Relaxed point defects in ZnSiO3 (C2/c)

Each is one defect in a periodic cell, named by the atoms that it adds and removes. Nearby atoms may have rearranged, and its site needn't be the most stable one. Unless it was free, the lattice is the bulk crystal's, which may come from another functional.

Zn in place of one O atom (O47Si16Zn17, charge +3, atomic moments summing to 0.6 μB), loosely relaxed in r2SCAN:
80
Lattice="-9.7998 0 0.0223 -3.8957 0 9.846 -1.9479 9.2027 4.923" pbc="T T T"
O -8.878 0.599 0.754
Si -3.635 0.813 1.239
Zn -1.161 2.653 1.468
O -2.085 0.922 1.83
Zn -8.141 1.713 2.326
O -2.326 4.217 2.338
O -4.559 0.445 2.542
O -9.776 2.499 3.094
O -4.816 3.774 3.076
Si -9.191 3.996 3.537
Zn -6.227 5.52 3.597
Zn -6.135 2.437 3.671
Si -3.291 3.853 3.683
Zn -1.598 0.856 3.813
O -7.689 3.811 4.133
O -7.694 6.774 4.101
O -2.742 2.488 4.325
O -10.186 4.799 4.556
O -3.295 4.994 4.866
O -5.48 8.855 4.991
O -8.397 0.109 5.19
O -8.339 8.851 5.303
O -5.853 2.181 5.554
O -5.805 5.347 5.551
O -10.875 0.785 5.752
O -10.449 7.123 5.768
Si -10.06 5.491 6.026
Zn -7.108 6.769 6.033
Si -9.758 8.623 6.024
Zn -7.241 3.596 6.107
Si -4.291 5.335 6.145
Si -5.382 0.783 6.22
Zn -2.479 2.181 6.208
Si -9.345 0.818 6.321
Zn -2.946 8.426 6.309
O -8.561 5.398 6.587
O -8.766 2.279 6.676
O -3.859 0.827 6.838
O -3.844 6.724 6.84
O -11.131 4.856 7.045
O -4.287 4.22 7.361
O -6.376 0.394 7.469
O -9.508 8.902 7.627
O -6.944 7.111 7.94
O -11.738 2.49 8.053
O -6.819 3.812 8.069
O -11.978 8.449 8.188
Si -11.155 3.952 8.422
Zn -8.284 2.489 8.528
Zn -8.263 5.652 8.542
Si -5.293 3.904 8.617
Si -6.441 8.474 8.638
Zn -3.562 6.915 8.733
Zn -13.204 1.306 8.776
Si -10.49 8.312 8.849
O -9.647 3.919 9.041
O -9.863 6.882 9.211
O -4.888 8.424 9.174
O -4.785 2.583 9.42
O -12.157 4.66 9.489
O -5.281 5.1 9.77
O -7.373 8.858 9.933
O -8.048 2.184 10.421
O -7.794 5.477 10.5
O -12.622 6.957 10.561
Si -12.077 5.474 10.903
Zn -9.084 3.882 10.953
Si -6.256 5.469 11.037
Zn -9.207 6.871 11.024
Zn -14.149 8.27 11.167
O -10.561 5.317 11.495
O -5.761 6.817 11.724
O -13.098 4.777 11.966
O -11.231 9.135 12.626
O -8.873 7.077 12.874
O -13.709 8.31 13.111
Zn -5.472 7.176 13.571
Si -12.157 8.23 13.589
Si -8.39 8.448 13.561
O -6.896 8.305 14.226

Zn in place of one O atom (O47Si16Zn17, charge +1, atomic moments summing to 0.7 μB), relaxed in r2SCAN:
80
Lattice="-9.7998 0 0.0223 -3.8957 0 9.846 -1.9479 9.2027 4.923" pbc="T T T"
Si -3.468 0.683 1.159
Si -7.054 0.731 1.444
Zn -9.235 1.317 1.361
O -1.971 0.786 1.814
O -6.4 2.116 1.954
O -4.447 0.153 2.334
O -2.398 4.263 2.449
O -9.913 2.413 2.895
O -4.88 3.897 3.192
Si -9.286 3.794 3.538
Zn -1.513 0.93 3.723
Zn -6.338 5.618 3.679
Zn -6.208 2.489 3.787
Si -3.372 3.861 3.773
O -7.788 3.701 4.157
O -2.843 2.439 4.316
O -7.754 6.966 4.328
O -10.28 4.295 4.73
O -5.393 8.873 4.816
O -8.289 0.207 5.012
O -3.337 4.929 5.007
O -10.781 6.747 5.539
O -10.787 0.788 5.633
O -5.873 2.221 5.627
O -5.89 5.386 5.602
Si -10.251 5.304 6.027
Si -5.346 0.777 6.131
Zn -7.404 3.589 6.127
Zn -2.465 8.012 6.113
Si -9.26 0.73 6.223
Zn -12.219 2.123 6.211
Si -4.377 5.37 6.197
Zn -7.312 6.719 6.188
O -8.731 5.327 6.615
O -3.834 0.793 6.748
O -8.732 2.152 6.777
O -3.863 6.778 6.808
O -11.225 4.747 7.208
O -6.352 0.252 7.302
O -4.382 4.316 7.447
O -9.064 8.78 7.555
O -11.71 8.451 8
O -11.804 2.362 8.07
O -6.961 3.903 8.063
O -6.863 6.935 8.06
Si -11.227 3.795 8.54
Zn -8.276 2.433 8.62
Si -5.433 3.915 8.614
Zn -8.346 5.557 8.586
Si -6.354 8.378 8.576
Zn -3.537 1.148 8.747
Zn -13.183 7.065 8.657
Si -10.204 8.375 8.664
O -9.707 3.772 9.143
O -4.815 8.414 9.149
O -9.791 6.916 9.213
O -5.038 2.494 9.265
O -12.215 4.405 9.684
O -7.301 8.95 9.775
O -5.386 4.955 9.901
O -10.144 0.233 9.961
O -7.739 2.18 10.474
O -12.717 6.845 10.484
O -7.895 5.399 10.56
Si -12.197 5.397 10.981
Zn -9.236 3.68 11.087
Si -6.371 5.465 11.102
Zn -9.325 6.774 11.06
Zn -14.16 8.249 11.127
Zn -5.495 2.705 11.172
O -10.686 5.361 11.596
O -5.826 6.837 11.702
O -13.201 4.863 12.152
O -11.193 8.888 12.404
O -8.829 6.979 12.885
O -13.686 8.384 13.042
Si -8.298 8.385 13.458
Zn -15.096 7.094 13.55
Si -12.168 8.391 13.618
O -6.793 8.325 14.076

Zn in place of one O atom (O47Si16Zn17, charge -1, atomic moments summing to 0.6 μB), loosely relaxed in r2SCAN:
80
Lattice="-9.7998 0 0.0223 -3.8957 0 9.846 -1.9479 9.2027 4.923" pbc="T T T"
O -8.787 0.953 0.712
Si -3.278 0.962 1.173
Zn -10.084 2.408 1.349
Si -7.264 0.915 1.356
O -1.767 0.924 1.723
O -6.823 2.345 1.986
O -4.274 0.293 2.294
O -2.472 4.421 2.657
O -4.953 3.814 3.283
O -9.843 2.215 3.364
Zn -1.485 0.913 3.714
Si -9.307 3.681 3.724
Zn -6.329 5.42 3.685
Zn -6.364 2.435 3.825
Si -3.429 3.858 3.853
O -2.88 2.421 4.341
O -7.819 3.737 4.394
O -10.307 4.425 4.787
O -8.262 0.404 4.922
O -3.447 4.871 5.132
Zn -7.599 9.037 5.062
O -10.812 6.889 5.54
O -5.959 5.554 5.607
O -10.829 0.748 5.693
O -5.902 2.243 5.68
Si -5.323 0.798 6.095
Si -10.283 5.46 6.064
Zn -7.433 6.834 6.112
Si -9.275 0.641 6.162
Zn -12.171 2.16 6.184
Zn -12.246 8.273 6.213
Si -4.469 5.471 6.261
Zn -7.479 3.431 6.354
O -3.821 0.815 6.734
O -8.766 5.46 6.652
O -3.877 6.879 6.789
O -8.784 1.962 6.948
O -6.322 0.125 7.189
O -11.266 4.972 7.266
O -9.299 9.037 7.522
O -4.486 4.475 7.558
O -11.815 2.541 8.009
O -6.873 7.04 8.031
O -11.786 8.349 8.139
O -6.979 3.899 8.157
Si -6.288 8.457 8.495
Si -11.275 3.971 8.562
Zn -8.268 5.552 8.642
Zn -13.222 1.201 8.678
Si -5.468 3.901 8.74
Zn -13.151 6.918 8.675
Si -10.248 8.458 8.681
Zn -8.959 2.048 8.877
O -9.736 3.85 9.1
O -4.766 8.436 9.094
O -4.85 2.506 9.288
O -9.682 7.068 9.264
O -12.219 4.531 9.726
O -7.237 9.106 9.655
O -5.443 4.918 10.024
O -7.814 2.357 10.546
O -7.925 5.472 10.642
O -12.891 6.737 10.55
Zn -4.434 8.212 11.031
Zn -9.264 3.718 11.114
Si -12.211 5.397 11.22
Si -6.409 5.437 11.217
Zn -9.381 6.838 11.152
O -10.572 5.244 11.514
O -5.866 6.873 11.729
O -11.111 8.436 11.926
O -13.19 4.266 12.005
O -12.171 6.225 12.946
O -13.654 8.429 12.95
O -8.893 7.012 13.055
Si -12.13 7.836 13.11
Si -8.285 8.44 13.479
Zn -15.128 7.198 13.558
O -6.785 8.47 14.104
O -9.25 9.153 14.623

Zn in place of one O atom (O47Si16Zn17, charge -3, atomic moments summing to 0.6 μB), loosely relaxed in r2SCAN:
80
Lattice="-9.7998 0 0.0223 -3.8957 0 9.846 -1.9479 9.2027 4.923" pbc="T T T"
O -8.836 0.878 0.763
Si -3.281 0.983 1.218
Si -7.248 0.763 1.33
Zn -10.08 2.368 1.355
O -1.742 0.899 1.761
O -6.856 2.233 1.98
O -4.24 0.379 2.41
O -2.497 4.434 2.704
O -4.997 3.812 3.296
O -9.861 2.254 3.367
Zn -1.519 0.936 3.718
Si -9.309 3.712 3.715
Zn -6.393 5.476 3.725
Zn -6.411 2.405 3.806
Si -3.479 3.845 3.862
O -2.913 2.418 4.35
O -7.811 3.786 4.35
O -8.236 0.473 4.842
O -10.288 4.457 4.793
Zn -7.647 9.055 4.949
O -3.467 4.837 5.159
O -10.82 6.884 5.56
O -10.822 0.822 5.651
O -5.921 2.257 5.662
O -5.983 5.466 5.657
Si -9.257 0.712 6.081
Si -5.347 0.825 6.119
Si -10.253 5.473 6.087
Zn -7.406 6.984 6.134
Zn -12.184 2.161 6.192
Zn -12.23 8.338 6.203
Zn -7.453 3.531 6.339
Si -4.484 5.459 6.278
O -3.851 0.872 6.744
O -8.738 5.478 6.67
O -3.876 6.881 6.748
O -8.783 2.066 6.811
O -6.34 0.162 7.223
O -11.242 4.963 7.279
O -9.305 8.943 7.542
O -4.454 4.512 7.617
O -11.821 2.541 8.014
O -6.848 7.034 8.11
O -6.942 3.907 8.165
O -11.8 8.333 8.162
Si -6.296 8.474 8.528
Si -11.242 3.951 8.574
Zn -13.164 6.907 8.629
Zn -13.163 1.13 8.695
Zn -8.247 5.538 8.657
Si -10.263 8.436 8.701
Zn -9.056 1.89 8.803
Si -5.449 3.885 8.77
O -9.701 3.818 9.083
O -4.763 8.435 9.104
O -4.802 2.494 9.284
O -9.72 7.049 9.308
O -12.18 4.493 9.748
O -7.247 9.088 9.71
O -5.447 4.869 10.076
O -12.927 6.685 10.484
O -7.683 2.442 10.675
O -7.938 5.471 10.651
Zn -4.485 8.135 10.984
Zn -9.293 3.587 11.097
Si -12.199 5.407 11.222
Si -6.436 5.409 11.239
Zn -9.405 6.815 11.188
O -10.566 5.192 11.53
O -5.887 6.841 11.742
O -11.133 8.421 11.7
O -13.203 4.302 12.01
O -13.712 8.453 12.812
O -12.165 6.32 12.852
Si -12.119 7.968 13.001
O -8.888 7.032 13.074
Si -8.258 8.456 13.508
Zn -15.063 7.183 13.558
O -6.725 8.455 14.057
O -9.112 9.141 14.711

Zn in place of one Si atom (O48Si15Zn17, charge -2), loosely relaxed in r2SCAN:
80
Lattice="-9.7998 0 0.0223 -3.8957 0 9.846 -1.9479 9.2027 4.923" pbc="T T T"
O -8.989 0.676 0.562
Zn -7.145 0.809 1.122
Si -3.343 0.79 1.055
Zn -10.158 2.104 1.153
O -1.857 0.79 1.705
O -6.757 2.421 1.984
O -2.498 4.651 2.887
O -9.901 2.475 3.034
O -4.992 3.959 3.323
Zn -1.488 1.046 3.607
Si -9.372 3.834 3.712
Zn -6.416 2.501 3.792
Si -3.502 3.902 3.934
Zn -6.439 5.673 3.853
O -2.922 2.422 4.253
O -7.874 3.837 4.343
O -7.737 7.219 4.414
O -8.178 0.331 4.764
O -10.364 4.187 4.988
O -3.514 4.693 5.353
O -10.701 0.859 5.511
O -10.838 6.704 5.454
O -5.875 2.282 5.639
O -6.047 5.446 5.766
Si -9.151 0.714 6.026
Si -5.282 0.821 5.976
Zn -12.113 2.193 6.095
Zn -12.092 8.281 6.054
Si -10.342 5.352 6.156
Zn -7.373 3.669 6.28
Si -4.543 5.461 6.371
Zn -7.732 7.081 6.357
O -3.764 0.805 6.591
O -8.82 5.409 6.734
O -3.903 6.908 6.692
O -8.644 2.049 6.778
O -6.248 0.039 7.023
O -6.283 9.182 6.997
O -9.071 8.49 7.31
O -11.315 5.001 7.43
O -4.543 4.618 7.774
O -11.857 2.524 7.95
O -11.655 8.308 8.008
O -7.033 3.817 8.224
O -6.826 6.922 8.156
Si -6.263 8.401 8.441
Zn -3.389 1.028 8.533
Zn -13.106 7.067 8.535
Si -10.104 8.319 8.539
Si -11.304 3.875 8.635
Zn -8.649 2.175 8.733
Zn -8.302 5.492 8.711
Si -5.516 3.817 8.811
O -4.741 8.483 9.038
O -4.897 2.368 9.13
O -9.774 3.806 9.183
O -9.942 0.679 9.312
O -9.697 6.953 9.318
O -7.208 9.198 9.496
O -12.268 4.276 9.895
O -5.485 4.619 10.235
O -12.882 6.725 10.404
O -7.811 2.254 10.565
O -7.96 5.349 10.7
Zn -4.401 8.208 10.971
Si -12.317 5.388 11.109
Zn -9.241 3.582 11.192
Zn -9.411 6.766 11.177
Si -6.442 5.404 11.283
O -5.855 6.879 11.569
O -10.842 5.521 11.755
O -11.116 8.663 12.028
O -13.303 4.976 12.364
O -13.618 8.371 12.877
O -8.852 6.965 13.007
Si -8.21 8.398 13.346
Zn -15.035 7.054 13.448
Si -12.061 8.518 13.389
O -6.715 8.318 13.93
O -9.144 9.195 14.404

Zn in place of one Si atom (O48Si15Zn17, charge -1, atomic moments summing to 0.9 μB), loosely relaxed in r2SCAN:
80
Lattice="-9.7998 0 0.0223 -3.8957 0 9.846 -1.9479 9.2027 4.923" pbc="T T T"
O -8.973 0.71 0.588
Zn -7.145 0.776 1.097
Si -3.355 0.792 1.056
O -1.861 0.794 1.697
O -6.679 2.362 1.966
O -2.505 4.629 2.879
O -9.882 2.477 3.018
O -4.994 3.9 3.294
Zn -1.479 1.038 3.606
Si -9.376 3.84 3.711
Zn -6.417 2.512 3.825
Si -3.497 3.871 3.926
Zn -6.436 5.702 3.853
O -2.912 2.399 4.25
O -7.867 3.815 4.322
O -7.73 7.223 4.412
O -5.269 0.011 4.557
O -8.183 0.35 4.756
O -10.362 4.191 4.985
O -3.533 4.672 5.337
O -10.703 0.846 5.513
O -10.854 6.707 5.459
O -5.87 2.285 5.656
O -6.056 5.432 5.758
Si -9.153 0.718 6.027
Si -5.279 0.817 5.973
Zn -12.11 2.175 6.101
Zn -12.128 8.25 6.071
Si -10.349 5.352 6.158
Zn -7.377 3.677 6.282
Si -4.547 5.449 6.36
Zn -7.709 7.062 6.351
O -3.762 0.794 6.585
O -8.823 5.414 6.734
O -3.905 6.898 6.679
O -8.651 2.056 6.776
O -6.246 0.027 7.013
O -6.292 9.181 6.993
O -9.088 8.514 7.303
O -11.316 4.991 7.435
O -4.546 4.621 7.773
O -11.865 2.512 7.962
O -11.665 8.31 8.004
O -7.04 3.809 8.232
O -6.836 6.924 8.152
Si -6.266 8.401 8.44
Zn -3.41 1.032 8.525
Zn -13.122 7.057 8.536
Si -10.117 8.328 8.544
Si -11.311 3.866 8.64
Zn -8.63 2.189 8.723
Zn -8.301 5.508 8.708
Si -5.518 3.82 8.808
O -4.745 8.47 9.034
O -4.899 2.364 9.127
O -9.782 3.795 9.204
O -9.958 0.678 9.323
O -9.689 6.972 9.323
O -7.204 0.017 9.47
O -12.265 4.253 9.918
O -5.484 4.613 10.238
O -12.863 6.729 10.406
O -7.846 2.256 10.584
O -7.963 5.351 10.705
Zn -14.11 2.138 10.998
Zn -4.396 8.208 10.97
Si -12.305 5.392 11.111
Zn -9.203 3.667 11.17
Zn -9.403 6.8 11.19
Si -6.438 5.4 11.286
O -5.855 6.875 11.584
O -10.814 5.495 11.749
O -11.107 8.667 12.033
O -13.289 4.99 12.371
O -13.623 8.38 12.886
O -8.819 6.965 13.026
Si -8.202 8.417 13.352
Si -12.063 8.517 13.383
Zn -15.035 7.057 13.452
O -6.696 8.381 13.948

Si in place of one O atom (O47Si17Zn16, charge +2), loosely relaxed in r2SCAN:
80
Lattice="-9.7998 0 0.0223 -3.8957 0 9.846 -1.9479 9.2027 4.923" pbc="T T T"
O -6.238 0.305 0.266
O -8.678 0.973 0.874
Si -3.515 0.636 1.212
Si -7.111 0.746 1.6
Zn -1.826 2.627 1.566
O -2.006 0.721 1.864
O -4.498 0.095 2.386
O -9.749 2.698 2.529
O -2.466 4.295 2.463
O -4.945 3.723 3.11
Zn -6.41 2.282 3.387
Si -9.176 3.991 3.42
Zn -6.328 5.628 3.715
Zn -1.607 0.686 3.799
Si -3.452 3.775 3.755
Zn -11.166 6.992 3.78
O -7.697 3.76 4.034
O -2.79 2.401 4.264
O -7.718 7.04 4.362
O -10.2 4.358 4.613
O -5.365 8.89 4.828
O -3.43 4.833 4.988
O -8.343 0.21 5.063
O -5.88 2.099 5.349
O -10.825 6.681 5.616
O -10.81 0.901 5.692
O -5.92 5.269 5.657
Si -5.34 0.748 6.047
Si -10.217 5.229 6.007
Zn -7.192 3.462 6.082
Zn -12.196 2.263 6.241
Si -4.388 5.302 6.232
Zn -7.327 6.654 6.192
Zn -2.478 8.064 6.209
Si -9.278 0.816 6.265
O -3.807 0.817 6.65
O -8.719 5.265 6.662
O -8.686 2.235 6.762
O -3.878 6.72 6.8
O -11.19 4.459 7.051
O -6.285 0.298 7.318
O -4.296 4.252 7.507
O -9.327 8.655 7.493
O -6.896 6.851 8.052
O -11.861 8.405 8.125
O -11.956 2.413 8.225
O -6.685 3.511 8.161
Zn -8.288 2.454 8.649
Si -11.285 3.854 8.583
Zn -8.463 5.657 8.594
Si -6.377 8.273 8.601
Zn -13.109 0.768 8.653
Zn -13.165 6.887 8.709
Si -10.341 8.354 8.735
Si -5.24 3.859 8.766
O -9.753 3.791 9.196
O -4.84 8.289 9.164
O -9.836 6.933 9.309
O -12.127 5.061 9.395
O -4.534 2.647 9.725
O -7.333 8.761 9.83
O -5.344 5.03 9.92
O -7.862 5.459 10.531
O -7.774 2.161 10.563
O -12.602 7.166 10.618
Si -12.816 2.65 10.795
Si -12.084 5.684 10.969
Zn -9.209 3.903 11.064
Si -6.348 5.502 11.122
Zn -9.191 6.941 11.114
Zn -14.159 8.283 11.178
O -10.589 5.477 11.591
O -5.807 6.853 11.784
O -13.109 5.186 12.151
O -11.222 9.064 12.524
O -8.706 7.01 12.957
O -13.707 8.462 13.187
Si -8.213 8.452 13.499
Si -12.15 8.492 13.734
O -6.686 8.496 14.137

Si in place of one O atom (O47Si17Zn16, charge +4), loosely relaxed in r2SCAN:
80
Lattice="-9.7998 0 0.0223 -3.8957 0 9.846 -1.9479 9.2027 4.923" pbc="T T T"
Si -3.313 0.811 1.094
Si -6.203 0.686 1.617
Si -9.85 0.872 1.739
O -1.846 0.885 1.884
O -6.489 2.207 1.943
O -4.554 0.295 2.247
O -2.37 4.399 2.412
O -9.718 2.181 2.853
O -4.847 3.981 3.123
Si -9.118 3.626 3.489
Si -3.35 3.959 3.732
Zn -6.275 5.697 3.665
Zn -6.087 2.589 3.803
Zn -1.897 0.938 3.913
O -7.674 3.707 4.137
O -7.774 6.979 4.304
O -2.883 2.549 4.36
O -10.204 4.097 4.586
O -8.401 0.28 4.923
O -5.253 8.892 4.879
O -3.369 5.003 4.996
O -10.741 6.504 5.451
O -5.841 2.231 5.635
O -5.931 5.317 5.596
O -10.893 0.826 5.69
Si -10.217 5.049 5.921
Si -5.305 0.798 6.149
Zn -7.384 6.581 6.129
Zn -2.475 7.412 6.123
Si -9.331 0.742 6.197
Zn -7.375 3.497 6.153
Si -4.442 5.244 6.215
Zn -12.284 2.275 6.37
O -8.744 5.174 6.594
O -3.782 0.795 6.722
O -8.786 2.145 6.77
O -11.241 4.37 7.001
O -3.941 6.593 6.99
O -6.267 0.279 7.356
O -4.428 4.115 7.404
O -9.047 8.936 7.474
O -11.593 8.697 7.664
O -6.977 7.001 7.97
O -6.984 3.813 8.105
O -11.874 2.304 8.32
Si -11.259 3.774 8.544
Zn -8.458 5.544 8.547
Zn -8.374 2.42 8.619
Si -5.466 3.817 8.624
Si -6.45 8.391 8.557
Si -10.176 8.488 8.575
Zn -3.949 6.632 8.897
O -4.902 8.428 9.044
Zn -13.141 1.011 9.099
O -9.743 3.835 9.146
O -9.859 7.015 9.115
O -4.954 2.539 9.472
O -12.216 4.703 9.492
O -7.365 8.998 9.744
O -5.397 5.081 9.795
O -10.018 0.318 9.92
O -7.79 2.215 10.468
O -7.936 5.518 10.495
O -12.894 6.886 10.631
Si -12.187 5.469 10.941
Si -6.427 5.591 11.042
Zn -9.375 6.904 11.017
Zn -9.246 3.798 11.063
Zn -4.883 3.334 11.205
Zn -14.182 8.433 11.225
O -10.705 5.459 11.579
O -5.823 6.936 11.644
O -13.155 4.55 11.962
O -11.233 8.851 12.338
O -8.788 7.019 12.859
O -13.731 8.52 13.214
Zn -15.04 7.065 13.501
Si -8.198 8.383 13.48
Si -12.153 8.423 13.62
O -6.714 8.27 14.179

Si in place of one O atom (O47Si17Zn16, charge +6), loosely relaxed in r2SCAN:
80
Lattice="-9.7998 0 0.0223 -3.8957 0 9.846 -1.9479 9.2027 4.923" pbc="T T T"
Si -3.451 0.859 1.051
Zn -0.859 2.577 1.434
Si -6.367 0.559 1.612
O -1.974 0.857 1.737
O -6.742 2.057 1.973
O -4.654 0.228 2.154
O -2.62 4.159 2.576
O -9.849 2.396 3.133
O -5.157 3.753 3.162
Zn -11.15 0.911 3.7
Si -3.709 3.521 3.742
Si -9.191 3.769 3.675
Zn -6.347 5.548 3.716
Zn -6.511 2.336 3.865
Zn -1.886 5.159 4.103
O -2.999 2.178 4.219
O -7.73 3.794 4.312
O -7.707 7 4.332
O -8.237 0.388 4.904
O -10.193 4.272 4.949
O -3.479 4.57 5.072
O -10.789 6.73 5.14
O -10.718 0.874 5.65
O -5.739 2.253 5.634
O -5.902 5.296 5.653
Zn -12.058 2.285 6.03
Si -5.24 0.781 6.057
Si -10.129 5.485 6.123
Si -9.159 0.823 6.197
Zn -7.179 6.723 6.164
Zn -7.18 3.601 6.267
Si -4.415 5.295 6.274
Zn -2.869 8.357 6.265
O -3.706 0.74 6.695
O -8.684 5.579 6.725
O -3.796 6.719 6.711
O -8.623 2.212 6.797
O -6.213 0.191 7.226
O -11.235 5.151 7.253
O -9.208 8.734 7.38
O -4.408 4.389 7.635
O -11.767 2.675 7.881
O -6.751 6.983 8.011
O -11.776 8.452 8.029
O -6.955 3.992 8.227
Zn -3.608 1.824 8.321
Si -11.252 4.085 8.526
Si -6.279 8.417 8.516
Zn -8.403 2.618 8.638
Zn -13.14 6.971 8.642
Si -10.24 8.442 8.638
Zn -8.297 5.755 8.704
Si -5.463 4.031 8.829
O -4.729 8.493 8.974
O -9.762 3.986 9.169
O -9.807 7.038 9.288
O -4.935 2.572 9.411
O -12.293 4.535 9.7
O -7.237 9.022 9.664
O -10.181 0.31 9.875
O -5.373 4.999 10.164
O -7.967 2.259 10.476
O -12.89 6.885 10.567
O -7.852 5.683 10.657
Zn -13.918 8.534 10.961
Zn -9.576 3.666 11.095
Si -12.298 5.459 11.067
Zn -9.409 6.842 11.155
Si -6.439 5.432 11.309
O -10.77 5.432 11.643
O -13.242 4.823 12.27
O -11.198 8.886 12.321
O -5.774 6.603 12.356
O -8.725 6.945 13.004
O -13.715 8.355 13.094
Si -8.237 8.403 13.412
Si -15.045 7.584 13.598
Si -12.07 8.409 13.6
O -6.592 8.42 14.066
O -9.15 8.981 14.618

Si in place of one O atom (O47Si17Zn16, charge -2), loosely relaxed in r2SCAN:
80
Lattice="-9.7998 0 0.0223 -3.8957 0 9.846 -1.9479 9.2027 4.923" pbc="T T T"
O -6.293 0.016 0.08
O -8.928 0.331 0.602
Si -3.315 0.782 1.115
Si -7.387 0.501 1.203
Zn -9.708 2.193 1.284
Si -7.305 2.599 1.643
O -1.814 0.752 1.719
O -4.352 0.22 2.25
O -2.443 4.431 2.684
O -9.973 2.429 3.231
O -4.932 3.937 3.295
Zn -1.516 1.027 3.664
Zn -6.45 2.429 3.739
Si -9.329 3.841 3.673
Zn -6.358 5.466 3.734
Si -3.425 3.88 3.866
O -7.773 6.87 4.263
O -2.922 2.425 4.359
O -7.852 3.946 4.373
O -10.343 4.32 4.867
O -8.293 0.24 4.989
O -3.386 4.865 5.165
O -10.835 6.782 5.505
O -5.879 2.246 5.597
O -10.806 0.812 5.652
O -5.918 5.401 5.716
Si -5.342 0.8 6.046
Si -10.288 5.391 6.082
Zn -7.364 6.764 6.147
Zn -2.475 8.196 6.132
Si -9.273 0.728 6.202
Zn -12.157 2.211 6.208
Zn -7.324 3.603 6.222
Si -4.41 5.386 6.315
O -3.821 0.799 6.665
O -8.772 5.442 6.687
O -8.722 2.122 6.8
O -3.887 6.826 6.818
O -6.337 0.19 7.183
O -11.299 4.883 7.239
O -9.262 8.655 7.413
O -4.391 4.358 7.585
O -6.868 7.002 8.016
O -11.795 2.474 8.078
O -6.855 3.736 8.143
O -11.772 8.332 8.128
Si -6.321 8.449 8.481
Zn -3.414 0.984 8.613
Si -11.222 3.923 8.565
Zn -8.336 5.598 8.633
Zn -8.352 2.448 8.65
Zn -13.172 7.023 8.677
Si -10.246 8.355 8.677
Si -5.348 3.771 8.771
O -9.641 3.945 8.967
O -4.809 8.468 9.089
O -4.736 2.383 9.317
O -9.709 6.968 9.296
O -12.213 4.698 9.611
O -7.292 9.029 9.657
O -5.382 4.812 10.031
O -7.727 2.23 10.459
O -7.897 5.314 10.6
O -12.907 6.883 10.559
Zn -4.467 8.265 11.043
Zn -9.148 3.547 11.107
Si -12.301 5.472 11.07
Zn -9.316 6.714 11.135
Si -6.375 5.369 11.195
O -5.896 6.841 11.64
O -10.83 5.631 11.692
O -13.299 4.935 12.271
O -11.202 8.839 12.351
O -8.833 6.959 12.957
O -13.712 8.342 12.97
Si -8.288 8.395 13.407
Zn -5.355 7.039 13.492
Si -12.183 8.276 13.53
O -6.789 8.349 13.986
O -9.246 9.008 14.572

Si in place of one O atom (O47Si17Zn16, charge +3, atomic moments summing to 0.6 μB), loosely relaxed in r2SCAN:
80
Lattice="-9.7998 0 0.0223 -3.8957 0 9.846 -1.9479 9.2027 4.923" pbc="T T T"
O -6.234 0.299 0.247
O -8.67 0.966 0.844
Si -3.523 0.631 1.216
Si -7.084 0.755 1.583
Zn -1.962 2.657 1.592
O -2.016 0.743 1.872
O -4.525 0.127 2.393
O -9.765 2.7 2.527
O -2.464 4.345 2.468
O -4.933 3.754 3.116
Zn -6.394 2.312 3.388
Si -9.166 3.995 3.433
Zn -6.269 5.653 3.713
Zn -1.608 0.707 3.802
Si -3.441 3.808 3.768
Zn -11.158 6.971 3.782
O -7.697 3.74 4.038
O -2.765 2.433 4.255
O -7.698 7.022 4.36
O -10.202 4.359 4.61
O -5.36 8.882 4.837
O -3.414 4.857 5.005
O -8.353 0.206 5.055
O -5.88 2.109 5.338
O -10.828 6.67 5.623
O -10.823 0.885 5.71
O -5.914 5.257 5.661
Si -10.211 5.222 6.009
Si -5.346 0.765 6.052
Zn -7.196 3.461 6.081
Si -4.388 5.296 6.244
Zn -7.316 6.642 6.188
Zn -2.474 8.028 6.199
Si -9.278 0.807 6.265
Zn -12.198 2.267 6.252
O -3.807 0.846 6.641
O -8.72 5.258 6.667
O -8.693 2.228 6.764
O -3.888 6.72 6.815
O -11.191 4.438 7.053
O -6.276 0.332 7.338
O -4.279 4.246 7.517
O -9.328 8.692 7.495
O -6.898 6.873 8.045
O -11.872 8.431 8.102
O -6.686 3.534 8.164
O -11.936 2.374 8.295
Zn -13.073 0.701 8.602
Zn -8.256 2.433 8.64
Si -11.225 3.804 8.561
Zn -8.45 5.677 8.587
Si -6.407 8.3 8.608
Zn -3.456 6.963 8.67
Si -10.356 8.361 8.72
Si -5.251 3.899 8.765
O -9.717 3.753 9.199
O -4.871 8.34 9.174
O -9.868 6.924 9.281
O -12.135 4.767 9.557
O -4.576 2.679 9.763
O -7.362 8.762 9.849
O -5.339 5.074 9.908
O -7.854 5.491 10.521
O -12.615 7.098 10.518
O -7.772 2.164 10.564
Si -13.017 2.54 10.813
Si -12.057 5.661 10.964
Zn -9.16 3.94 11.061
Si -6.341 5.547 11.114
Zn -9.191 6.983 11.09
Zn -14.136 8.283 11.169
O -10.566 5.493 11.593
O -5.785 6.888 11.779
O -13.082 5.152 12.134
O -11.206 9.027 12.503
O -8.684 7.028 12.937
O -13.681 8.421 13.168
Si -8.203 8.465 13.501
Si -12.126 8.469 13.724
O -6.672 8.505 14.141
